Relaxed surfaces of Pd7Fe2 (P-31m)

Miller indices refer to the conventional cell with roughly a = 4.8 Å, c = 6.6 Å. A slab's termination, or an adsorbate's site, needn't be the most stable one. Unless it was free, the lattice is the bulk crystal's, which may come from another functional.

A (0001) slab (4 Fe and 14 Pd atoms, net moment 17.3 μB), relaxed in RPBE:
18
Lattice="4.8541 0 0 -2.4271 4.2038 0 0 0 25.3383" pbc="T T F"
Pd 3.193 0 7.15
Pd 0.831 1.439 7.15
Pd -1.596 2.765 7.15
Pd 0 0 9.314
Fe 2.427 1.401 9.304
Fe 0 2.803 9.304
Pd 1.653 0 11.482
Pd -0.827 1.432 11.482
Pd 1.6 2.772 11.482
Pd 3.201 0 13.857
Pd 0.827 1.432 13.857
Pd -1.6 2.772 13.857
Pd 0 0 16.024
Fe 2.427 1.401 16.035
Fe 0 2.803 16.035
Pd 1.662 0 18.188
Pd -0.831 1.439 18.188
Pd 1.596 2.765 18.188

A (0001) slab with O added as an adsorbate (12 Fe, 1 O and 42 Pd atoms, net moment 51.5 μB), relaxed in RPBE with the first 27 atoms held:
55
Lattice="0 8.4076 0 -7.2812 4.2038 0 0 0 25.3383" pbc="T T F"
Pd -1.596 2.765 5.9
Pd -4.089 4.204 5.9
Pd -6.45 5.643 5.9
Pd -1.596 5.643 5.9
Pd -4.023 6.969 5.9
Pd -6.516 8.408 5.9
Pd -1.662 8.408 5.9
Pd -4.023 9.846 5.9
Pd -6.45 11.172 5.9
Pd 0 0 8.064
Fe -2.427 1.401 8.054
Fe -4.854 2.803 8.054
Fe 0 2.803 8.054
Pd -2.427 4.204 8.064
Fe -4.854 5.605 8.054
Fe 0 5.605 8.054
Fe -2.427 7.006 8.054
Pd -4.854 8.408 8.064
Pd -0.827 1.432 10.232
Pd -3.254 2.772 10.232
Pd -5.628 4.204 10.232
Pd -0.774 4.204 10.232
Pd -3.254 5.636 10.232
Pd -5.681 6.976 10.232
Pd -0.827 6.976 10.232
Pd -3.201 8.408 10.232
Pd -5.681 9.839 10.232
Pd -1.604 2.767 12.595
Pd -4.083 4.198 12.595
Pd -6.455 5.635 12.617
Pd -1.601 5.635 12.592
Pd -4.029 6.973 12.606
Pd -6.509 8.405 12.606
Pd -1.645 8.407 12.617
Pd -4.034 9.828 12.612
Pd -6.459 11.187 12.617
Fe -2.418 1.397 14.774
Fe -4.862 2.808 14.774
Fe -0.04 2.791 14.791
Pd -7.268 4.227 14.815
Pd -2.427 4.205 14.755
Fe -4.843 5.565 14.791
Fe -0.014 5.606 14.773
Fe -2.419 6.995 14.773
Pd -4.881 8.361 14.784
Pd -3.263 2.757 16.888
Pd -0.779 4.211 16.928
Pd -3.244 5.635 16.928
Pd -0.846 6.943 16.94
Pd -3.196 8.407 16.903
Pd -5.684 9.844 16.903
Pd -5.669 6.996 16.993
Pd -0.878 1.427 17.082
Pd -5.606 4.157 17.082
O -6.475 5.599 18.244

A (0001) slab with O added as an adsorbate (12 Fe, 1 O and 42 Pd atoms, net moment 51.8 μB), relaxed in RPBE with the first 27 atoms held:
55
Lattice="0 8.4076 0 -7.2812 4.2038 0 0 0 25.3383" pbc="T T F"
Pd -1.596 2.765 5.9
Pd -4.089 4.204 5.9
Pd -6.45 5.643 5.9
Pd -1.596 5.643 5.9
Pd -4.023 6.969 5.9
Pd -6.516 8.408 5.9
Pd -1.662 8.408 5.9
Pd -4.023 9.846 5.9
Pd -6.45 11.172 5.9
Pd 0 0 8.064
Fe -2.427 1.401 8.054
Fe -4.854 2.803 8.054
Fe 0 2.803 8.054
Pd -2.427 4.204 8.064
Fe -4.854 5.605 8.054
Fe 0 5.605 8.054
Fe -2.427 7.006 8.054
Pd -4.854 8.408 8.064
Pd -0.827 1.432 10.232
Pd -3.254 2.772 10.232
Pd -5.628 4.204 10.232
Pd -0.774 4.204 10.232
Pd -3.254 5.636 10.232
Pd -5.681 6.976 10.232
Pd -0.827 6.976 10.232
Pd -3.201 8.408 10.232
Pd -5.681 9.839 10.232
Pd -1.599 2.77 12.59
Pd -4.083 4.204 12.59
Pd -6.457 5.632 12.618
Pd -1.599 5.638 12.59
Pd -4.027 6.975 12.611
Pd -6.508 8.408 12.611
Pd -1.649 8.408 12.618
Pd -4.027 9.84 12.611
Pd -6.457 11.183 12.618
Pd -2.427 4.204 14.745
Pd 0 0 14.808
Fe -2.393 1.416 14.789
Fe -4.858 2.839 14.789
Fe -0.029 2.781 14.789
Fe -4.858 5.569 14.789
Fe -0.029 5.627 14.789
Fe -2.393 6.992 14.789
Pd -4.854 8.408 14.767
Pd -3.252 2.776 16.906
Pd -0.778 4.204 16.906
Pd -3.252 5.632 16.906
Pd -5.674 6.987 16.927
Pd -3.214 8.408 16.927
Pd -5.674 9.828 16.927
Pd -0.861 1.491 17.061
Pd -5.559 4.204 17.061
Pd -0.861 6.916 17.061
O 0 0 18.158

A (0001) slab with O added as an adsorbate (12 Fe, 1 O and 42 Pd atoms, net moment 51.7 μB), relaxed in RPBE with the first 27 atoms held:
55
Lattice="0 8.4076 0 -7.2812 4.2038 0 0 0 25.3383" pbc="T T F"
Pd -1.596 2.765 5.9
Pd -4.089 4.204 5.9
Pd -6.45 5.643 5.9
Pd -1.596 5.643 5.9
Pd -4.023 6.969 5.9
Pd -6.516 8.408 5.9
Pd -1.662 8.408 5.9
Pd -4.023 9.846 5.9
Pd -6.45 11.172 5.9
Pd 0 0 8.064
Fe -2.427 1.401 8.054
Fe -4.854 2.803 8.054
Fe 0 2.803 8.054
Pd -2.427 4.204 8.064
Fe -4.854 5.605 8.054
Fe 0 5.605 8.054
Fe -2.427 7.006 8.054
Pd -4.854 8.408 8.064
Pd -0.827 1.432 10.232
Pd -3.254 2.772 10.232
Pd -5.628 4.204 10.232
Pd -0.774 4.204 10.232
Pd -3.254 5.636 10.232
Pd -5.681 6.976 10.232
Pd -0.827 6.976 10.232
Pd -3.201 8.408 10.232
Pd -5.681 9.839 10.232
Pd -1.605 2.776 12.605
Pd -4.082 4.2 12.596
Pd -6.457 5.639 12.596
Pd -1.601 5.633 12.615
Pd -4.024 6.977 12.596
Pd -6.505 8.408 12.615
Pd -1.647 8.41 12.605
Pd -4.029 9.833 12.605
Pd -6.456 11.182 12.615
Fe -2.427 1.401 14.779
Fe -4.829 2.791 14.788
Fe -0.022 2.787 14.788
Pd -7.276 4.245 14.784
Pd -2.465 4.188 14.784
Fe -4.854 5.605 14.759
Fe 0 5.605 14.767
Fe -2.43 7.033 14.788
Pd -4.821 8.382 14.784
Pd -5.594 4.196 16.914
Pd -0.752 4.21 16.914
Pd -3.264 5.669 16.914
Pd -5.704 6.95 16.914
Pd -0.832 6.954 16.914
Pd -5.697 9.855 16.914
Pd -0.787 1.372 17.05
Pd -3.221 2.836 17.05
Pd -3.272 8.404 17.05
O -2.427 1.401 18.274

A (0001) slab (12 Fe and 42 Pd atoms, net moment 52.6 μB), relaxed in RPBE with the first 27 atoms held:
54
Lattice="0 8.4076 0 -7.2812 4.2038 0 0 0 25.3383" pbc="T T F"
Pd -1.596 2.765 5.9
Pd -4.089 4.204 5.9
Pd -6.45 5.643 5.9
Pd -1.596 5.643 5.9
Pd -4.023 6.969 5.9
Pd -6.516 8.408 5.9
Pd -1.662 8.408 5.9
Pd -4.023 9.846 5.9
Pd -6.45 11.172 5.9
Pd 0 0 8.064
Fe -2.427 1.401 8.054
Fe -4.854 2.803 8.054
Fe 0 2.803 8.054
Pd -2.427 4.204 8.064
Fe -4.854 5.605 8.054
Fe 0 5.605 8.054
Fe -2.427 7.006 8.054
Pd -4.854 8.408 8.064
Pd -0.827 1.432 10.232
Pd -3.254 2.772 10.232
Pd -5.628 4.204 10.232
Pd -0.774 4.204 10.232
Pd -3.254 5.636 10.232
Pd -5.681 6.976 10.232
Pd -0.827 6.976 10.232
Pd -3.201 8.408 10.232
Pd -5.681 9.839 10.232
Pd -1.6 2.773 12.608
Pd -4.079 4.205 12.608
Pd -6.454 5.636 12.607
Pd -1.6 5.636 12.608
Pd -4.028 6.977 12.607
Pd -6.506 8.408 12.607
Pd -1.653 8.408 12.608
Pd -4.027 9.84 12.607
Pd -6.454 11.18 12.608
Pd 0 0 14.779
Pd -2.427 4.204 14.782
Fe -4.853 5.607 14.788
Fe -7.28 7.008 14.788
Fe -2.428 7.007 14.79
Pd -4.853 8.409 14.781
Fe -7.28 9.809 14.79
Fe -2.429 9.809 14.789
Fe -4.853 11.208 14.789
Pd -0.831 1.441 16.939
Pd -3.258 2.764 16.948
Pd -5.618 4.205 16.939
Pd -0.764 4.204 16.946
Pd -3.259 5.644 16.946
Pd -5.686 6.966 16.943
Pd -0.83 6.969 16.945
Pd -3.191 8.408 16.947
Pd -5.686 9.848 16.947
